Relaxed structures from a DFT study of these cases:
- atomic O on the ferromagnetic Co(0001) surface; 2.1 O atoms/nm²
- subsurface interstitial O under the ferromagnetic Co(0001) surface; 2.1 O atoms/nm²
- inward diffusion of O at the ferromagnetic Co(0001) surface; 2.1 O atoms/nm²
- outward diffusion of O at the ferromagnetic Co(0001) surface; 2.1 O atoms/nm²
- the transition state for diffusion of O into the ferromagnetic Co(0001) surface; 2.1 O atoms/nm²

They can include metastable forms, forms that only their symmetry keeps from distorting, and reference structures, such as a clean host or a free molecule. Many lattices were held, and may come from another functional. Learned potentials proposed many of the starting structures, and made any amorphous part.

A slab (54 Co and 1 O atoms, net moment 86.1 μB), relaxed in rev-vdW-DF2 with the first 18 atoms held:
55
Lattice="7.4199 0 0 -3.7099 6.4258 0 0 0 23.5" pbc="T T F"
Co 0 1.428 5.5
Co 2.473 1.428 5.5
Co 4.947 1.428 5.5
Co -1.237 3.57 5.5
Co 1.237 3.57 5.5
Co 3.71 3.57 5.5
Co -2.473 5.712 5.5
Co 0 5.712 5.5
Co 2.473 5.712 5.5
Co 1.237 0.714 7.497
Co 3.71 0.714 7.497
Co 6.183 0.714 7.497
Co 0 2.856 7.497
Co 2.473 2.856 7.497
Co 4.947 2.856 7.497
Co -1.237 4.998 7.497
Co 1.237 4.998 7.497
Co 3.71 4.998 7.497
Co 0.001 1.429 9.516
Co 2.473 1.428 9.528
Co 4.945 1.429 9.516
Co -1.237 3.57 9.519
Co 1.237 3.569 9.516
Co 3.71 3.568 9.516
Co -2.472 5.713 9.516
Co -0.001 5.713 9.516
Co 2.473 5.712 9.516
Co 1.235 0.713 11.501
Co 3.712 0.713 11.501
Co 6.184 0.717 11.491
Co 0.001 2.855 11.496
Co 2.474 2.858 11.501
Co 4.946 2.855 11.496
Co -1.236 4.999 11.496
Co 1.235 4.997 11.492
Co 3.712 4.997 11.491
Co 0.005 1.427 13.523
Co 2.474 1.428 13.527
Co 4.942 1.427 13.523
Co -1.236 3.57 13.507
Co 1.24 3.567 13.523
Co 3.707 3.567 13.523
Co -2.471 5.717 13.523
Co -0.001 5.717 13.523
Co 2.474 5.712 13.5
Co 6.184 0.706 15.44
Co -0.026 2.872 15.446
Co 4.974 2.872 15.445
Co -1.236 4.967 15.446
Co 1.245 5.003 15.44
Co 3.703 5.003 15.44
Co 1.19 0.687 15.537
Co 3.759 0.687 15.537
Co 2.474 2.912 15.537
O 2.475 1.429 16.647

A slab (54 Co and 1 O atoms, net moment 86.1 μB), relaxed in rev-vdW-DF2 with the first 18 atoms held:
55
Lattice="7.4199 0 0 -3.7099 6.4258 0 0 0 23.5" pbc="T T F"
Co 0 1.428 5.5
Co 2.473 1.428 5.5
Co 4.947 1.428 5.5
Co -1.237 3.57 5.5
Co 1.237 3.57 5.5
Co 3.71 3.57 5.5
Co -2.473 5.712 5.5
Co 0 5.712 5.5
Co 2.473 5.712 5.5
Co 1.237 0.714 7.497
Co 3.71 0.714 7.497
Co 6.183 0.714 7.497
Co 0 2.856 7.497
Co 2.473 2.856 7.497
Co 4.947 2.856 7.497
Co -1.237 4.998 7.497
Co 1.237 4.998 7.497
Co 3.71 4.998 7.497
Co 0 1.428 9.514
Co 2.475 1.429 9.517
Co 4.944 1.429 9.518
Co -1.239 3.569 9.516
Co 1.239 3.569 9.516
Co 3.71 3.567 9.517
Co -2.474 5.712 9.514
Co 0 5.714 9.517
Co 2.474 5.712 9.514
Co 1.241 0.716 11.494
Co 3.71 0.714 11.503
Co 6.179 0.716 11.494
Co 0 2.858 11.493
Co 2.473 2.856 11.503
Co 4.947 2.856 11.503
Co -1.235 4.997 11.493
Co 1.235 4.997 11.493
Co 3.71 4.993 11.494
Co 0 1.431 13.493
Co 2.477 1.43 13.544
Co 4.942 1.43 13.544
Co -1.238 3.569 13.508
Co 1.238 3.569 13.508
Co 3.71 3.565 13.544
Co -2.471 5.71 13.493
Co 0 5.713 13.508
Co 2.471 5.71 13.493
Co 1.211 0.699 15.433
Co 6.209 0.699 15.433
Co 0 2.857 15.439
Co -1.235 4.997 15.439
Co 1.235 4.997 15.439
Co 3.71 5.028 15.433
Co 3.71 0.674 15.557
Co 2.438 2.876 15.557
Co 4.981 2.876 15.557
O 3.71 2.142 16.695

A slab (54 Co and 1 O atoms, net moment 86.4 μB), relaxed in rev-vdW-DF2 with the first 18 atoms held:
55
Lattice="7.4199 0 0 -3.7099 6.4258 0 0 0 23.5" pbc="T T F"
Co 0 1.428 5.5
Co 2.473 1.428 5.5
Co 4.947 1.428 5.5
Co -1.237 3.57 5.5
Co 1.237 3.57 5.5
Co 3.71 3.57 5.5
Co -2.473 5.712 5.5
Co 0 5.712 5.5
Co 2.473 5.712 5.5
Co 1.237 0.714 7.497
Co 3.71 0.714 7.497
Co 6.183 0.714 7.497
Co 0 2.856 7.497
Co 2.473 2.856 7.497
Co 4.947 2.856 7.497
Co -1.237 4.998 7.497
Co 1.237 4.998 7.497
Co 3.71 4.998 7.497
Co 0 1.432 9.518
Co 2.47 1.43 9.517
Co 4.95 1.43 9.517
Co -1.233 3.568 9.518
Co 1.233 3.568 9.518
Co 3.71 3.571 9.513
Co -2.474 5.711 9.513
Co 0 5.708 9.517
Co 2.474 5.711 9.513
Co 1.227 0.706 11.497
Co 3.71 0.714 11.471
Co 6.193 0.706 11.497
Co 0 2.856 11.511
Co 2.476 2.868 11.497
Co 4.944 2.868 11.497
Co -1.249 4.993 11.497
Co 1.249 4.993 11.497
Co 3.71 4.998 11.494
Co 0 1.424 13.541
Co 2.398 1.471 13.461
Co 5.022 1.471 13.46
Co -1.24 3.571 13.541
Co 1.24 3.571 13.541
Co 3.71 3.587 13.549
Co 0 5.623 13.459
Co -2.489 5.702 13.549
Co 2.489 5.702 13.549
O 3.71 0.713 14.518
Co 1.213 0.717 15.543
Co 6.206 0.716 15.543
Co 0 2.856 15.48
Co 2.459 2.874 15.543
Co 4.96 2.874 15.543
Co -1.246 4.976 15.543
Co 1.246 4.976 15.543
Co 3.71 4.998 15.504
Co 3.708 0.713 16.333

A slab (54 Co and 1 O atoms, net moment 86.8 μB), relaxed in rev-vdW-DF2 with the first 18 atoms held:
55
Lattice="7.4199 0 0 -3.7099 6.4258 0 0 0 23.5" pbc="T T F"
Co 0 1.428 5.5
Co 2.473 1.428 5.5
Co 4.947 1.428 5.5
Co -1.237 3.57 5.5
Co 1.237 3.57 5.5
Co 3.71 3.57 5.5
Co -2.473 5.712 5.5
Co 0 5.712 5.5
Co 2.473 5.712 5.5
Co 1.237 0.714 7.497
Co 3.71 0.714 7.497
Co 6.183 0.714 7.497
Co 0 2.856 7.497
Co 2.473 2.856 7.497
Co 4.947 2.856 7.497
Co -1.237 4.998 7.497
Co 1.237 4.998 7.497
Co 3.71 4.998 7.497
Co 0 1.437 9.512
Co 2.486 1.435 9.507
Co 4.934 1.435 9.507
Co -1.237 3.57 9.526
Co 1.237 3.57 9.526
Co 3.71 3.555 9.507
Co -2.465 5.707 9.512
Co 0 5.712 9.526
Co 2.465 5.707 9.512
Co 3.71 0.719 11.53
Co 1.332 0.769 11.454
Co 6.088 0.769 11.454
Co 0 2.882 11.518
Co 2.478 2.853 11.53
Co 4.942 2.853 11.53
Co 3.71 4.888 11.454
Co -1.214 4.985 11.518
Co 1.214 4.985 11.518
O 0 0 12.563
Co 2.495 1.441 13.598
Co 4.924 1.441 13.598
Co 3.71 3.544 13.598
Co -1.237 3.569 13.587
Co 1.238 3.569 13.587
Co 0 5.713 13.587
Co 0 1.549 13.669
Co -2.368 5.651 13.669
Co 2.368 5.651 13.669
Co 3.71 0.713 15.55
Co 2.473 2.856 15.55
Co 4.947 2.856 15.55
Co 1.247 0.72 15.576
Co 6.173 0.72 15.576
Co 0 2.871 15.579
Co -1.223 4.99 15.579
Co 1.223 4.99 15.579
Co 3.71 4.986 15.576

A slab (54 Co and 1 O atoms, net moment 86.4 μB), relaxed in rev-vdW-DF2 with the first 18 atoms held:
55
Lattice="7.4199 0 0 -3.7099 6.4258 0 0 0 23.5" pbc="T T F"
Co 0 1.428 5.5
Co 2.473 1.428 5.5
Co 4.947 1.428 5.5
Co -1.237 3.57 5.5
Co 1.237 3.57 5.5
Co 3.71 3.57 5.5
Co -2.473 5.712 5.5
Co 0 5.712 5.5
Co 2.473 5.712 5.5
Co 1.237 0.714 7.497
Co 3.71 0.714 7.497
Co 6.183 0.714 7.497
Co 0 2.856 7.497
Co 2.473 2.856 7.497
Co 4.947 2.856 7.497
Co -1.237 4.998 7.497
Co 1.237 4.998 7.497
Co 3.71 4.998 7.497
Co -0.018 1.438 9.515
Co 2.491 1.438 9.515
Co 4.946 1.428 9.532
Co 3.71 3.55 9.515
Co -1.237 3.55 9.516
Co 1.237 3.57 9.544
Co -2.474 5.712 9.474
Co 0.017 5.722 9.516
Co 2.456 5.722 9.515
Co 1.236 0.85 11.424
Co -1.12 4.93 11.424
Co 3.592 4.93 11.424
Co 3.732 0.727 11.546
Co 6.161 0.727 11.546
Co 4.946 2.831 11.546
Co -0.005 2.854 11.558
Co 2.477 2.854 11.558
Co 1.236 5.003 11.558
O -2.474 5.712 12.307
Co 0.002 1.438 13.637
Co 2.471 1.438 13.637
Co 4.946 1.428 13.599
Co -1.227 3.567 13.637
Co 1.237 3.57 13.589
Co 3.7 3.567 13.637
Co 0.007 5.705 13.637
Co 2.465 5.705 13.637
Co -2.474 5.712 14.089
Co 3.715 0.717 15.576
Co 6.178 0.717 15.575
Co 4.946 2.85 15.576
Co 0.002 2.857 15.563
Co 2.471 2.857 15.563
Co 1.236 4.995 15.563
Co 1.236 0.793 15.758
Co -1.169 4.959 15.758
Co 3.642 4.959 15.758

A slab (54 Co and 1 O atoms, net moment 86 μB), relaxed in rev-vdW-DF2 with the first 18 atoms held:
55
Lattice="7.4199 0 0 -3.7099 6.4258 0 0 0 23.5" pbc="T T F"
Co 0 1.428 5.5
Co 2.473 1.428 5.5
Co 4.947 1.428 5.5
Co -1.237 3.57 5.5
Co 1.237 3.57 5.5
Co 3.71 3.57 5.5
Co -2.473 5.712 5.5
Co 0 5.712 5.5
Co 2.473 5.712 5.5
Co 1.237 0.714 7.497
Co 3.71 0.714 7.497
Co 6.183 0.714 7.497
Co 0 2.856 7.497
Co 2.473 2.856 7.497
Co 4.947 2.856 7.497
Co -1.237 4.998 7.497
Co 1.237 4.998 7.497
Co 3.71 4.998 7.497
Co 0.004 1.425 9.545
Co 2.469 1.425 9.545
Co 4.946 1.386 9.464
Co -1.2 3.591 9.463
Co 3.674 3.591 9.464
Co -2.473 5.717 9.545
Co 1.237 3.571 9.552
Co 0.001 5.711 9.552
Co 2.473 5.711 9.552
Co 4.947 2.856 11.195
Co 3.71 0.701 11.538
Co 6.183 0.701 11.537
Co 0.011 2.863 11.538
Co 2.462 2.863 11.538
Co -1.225 5.004 11.538
Co 3.698 5.004 11.537
Co 1.237 0.714 11.558
Co 1.236 4.998 11.567
O 4.946 2.855 12.956
Co 0.016 1.418 13.627
Co 2.456 1.418 13.627
Co 1.236 3.557 13.611
Co -2.474 5.731 13.627
Co -0.011 5.718 13.611
Co 2.483 5.718 13.611
Co 4.946 1.264 13.769
Co -1.095 3.652 13.769
Co 3.567 3.652 13.769
Co 1.236 0.714 15.582
Co 3.681 0.701 15.639
Co 6.212 0.702 15.638
Co 0.024 2.837 15.638
Co 2.448 2.837 15.639
Co -1.241 5.029 15.638
Co 1.236 4.998 15.565
Co 3.713 5.029 15.638
Co 4.946 2.856 15.716

A slab (54 Co and 1 O atoms, net moment 86.4 μB), relaxed in rev-vdW-DF2 with the first 18 atoms held:
55
Lattice="7.4199 0 0 -3.7099 6.4258 0 0 0 23.5" pbc="T T F"
Co 0 1.428 5.5
Co 2.473 1.428 5.5
Co 4.947 1.428 5.5
Co -1.237 3.57 5.5
Co 1.237 3.57 5.5
Co 3.71 3.57 5.5
Co -2.473 5.712 5.5
Co 0 5.712 5.5
Co 2.473 5.712 5.5
Co 1.237 0.714 7.497
Co 3.71 0.714 7.497
Co 6.183 0.714 7.497
Co 0 2.856 7.497
Co 2.473 2.856 7.497
Co 4.947 2.856 7.497
Co -1.237 4.998 7.497
Co 1.237 4.998 7.497
Co 3.71 4.998 7.497
Co 0 1.428 9.511
Co 2.473 1.427 9.518
Co 4.947 1.428 9.511
Co -1.237 3.57 9.511
Co 1.236 3.569 9.515
Co 3.711 3.569 9.515
Co -2.472 5.713 9.518
Co -0.001 5.713 9.518
Co 2.473 5.713 9.515
Co 1.235 0.715 11.495
Co 3.712 0.715 11.495
Co 6.184 0.72 11.503
Co -0.005 2.853 11.503
Co 2.474 2.855 11.498
Co 4.952 2.853 11.503
Co -1.236 4.996 11.496
Co 1.236 4.999 11.498
Co 3.711 4.999 11.498
Co -0.006 1.432 13.534
Co 2.474 1.409 13.504
Co 4.953 1.432 13.535
Co 1.172 3.533 13.483
Co 3.776 3.532 13.483
Co -1.236 3.563 13.535
Co -2.456 5.722 13.504
Co -0.016 5.722 13.504
Co 2.474 5.788 13.483
O 2.474 4.285 14.79
Co 1.24 0.713 15.474
Co 3.708 0.713 15.474
Co 6.184 0.762 15.523
Co -0.04 2.833 15.523
Co 4.988 2.833 15.523
Co -1.236 5.001 15.474
Co 2.474 2.633 15.626
Co 1.044 5.11 15.627
Co 3.904 5.11 15.628
